Relaxed point defects in As17S19H9 (P1)

Each is one defect in a periodic cell, named by the atoms that it adds and removes. Nearby atoms may have rearranged, and its site needn't be the most stable one. Unless it was free, the lattice is the bulk crystal's, which may come from another functional.

One As vacancy (As33H18S38, net moment 1 μB), relaxed in r2SCAN+rVV10:
89
Lattice="-4.5605 7.7723 -8.7655 17.462 -7.8634 8.0359 -0.5354 -1.4605 -18.2719" pbc="T T T"
As -1.988 4.419 -22.006
S -0.208 1.501 -21.443
H 1.076 1.851 -21.221
H 5.84 1.011 -20.398
H -0.53 1.615 -20.14
As -3.076 4.508 -18.692
S -0.854 4.201 -18.495
S 1.897 1.281 -17.967
As 4.142 1.033 -17.858
S 8.346 -1.823 -17.052
As 10.581 -1.396 -17.131
As 4.269 -1.318 -16.858
As 7.364 0.164 -16.781
S 2.047 -1.751 -16.638
H 1.411 3.635 -16.374
As 1.252 0.267 -16.073
S 4.344 2.26 -15.986
S -1.937 2.294 -15.664
S 1.5 3.986 -15.077
S 10.988 -0.835 -15.003
H 0.162 4.08 -14.95
S 4.514 -0.767 -14.7
As 3.178 1.031 -14.498
As 8.993 -3.308 -13.583
S 7.655 -1.52 -13.417
S 1.271 -1.519 -13.112
As 10.894 -6.109 -12.905
As -1.688 5.197 -12.817
S 14.21 -4.592 -12.512
H 0.493 2.355 -12.501
S 7.818 -4.557 -12.126
As 10.881 -2.559 -11.969
H 0.043 2.33 -11.905
As 4.457 -2.621 -11.616
S 10.063 -0.542 -11.419
As 7.847 -0.974 -11.257
S 3.704 -0.571 -11.111
As 1.472 -0.918 -10.973
As 7.966 -3.334 -10.248
S 10.196 -3.561 -10.085
S 12.901 -6.542 -9.714
As -2.713 5.213 -9.481
As 15.126 -6.844 -9.424
S -0.477 5.017 -9.333
S 2.248 1.957 -8.919
As 4.473 1.677 -8.734
As 11.009 -0.676 -8.052
H 12.862 -3.946 -7.853
S 8.79 -1.059 -7.852
As 4.522 -0.665 -7.688
S 2.298 -1.043 -7.526
As 8.023 0.975 -7.308
H 1.966 4.599 -7.236
As 1.519 1.002 -7.032
S 4.637 2.925 -6.878
H 11.273 -4.376 -6.81
S 12.451 -3.755 -6.585
S -1.772 3.007 -6.487
As 14.334 -6.696 -6.068
H 0.379 4.382 -6.124
S 11.248 -0.105 -5.899
S 1.668 4.725 -5.928
S 4.718 -0.064 -5.539
As 3.394 1.76 -5.412
H 15.165 -6.128 -4.906
As 9.244 -2.69 -4.449
S 7.958 -0.847 -4.304
H 6.174 2.11 -4.29
S 11.108 -5.563 -3.899
S 1.492 -0.824 -3.922
H 12.355 -5.119 -3.632
S 14.642 -3.915 -3.301
S 7.988 -3.862 -2.998
As 11.141 -1.961 -2.83
H 10.738 -5.484 -2.606
As 4.747 -1.742 -2.448
S 10.386 0.084 -2.297
As 8.16 -0.294 -2.145
S 3.875 0.259 -1.949
As 1.676 -0.223 -1.768
As 8.189 -2.64 -1.128
S 10.416 -2.931 -0.946
S 13.264 -5.818 -0.443
As 15.497 -6.094 -0.313
H 12.926 -3.302 1.129
H 11.363 -3.254 2.286
S 12.693 -3.106 2.441
As 14.51 -6.056 3.039
H 12.735 -5.416 5.347
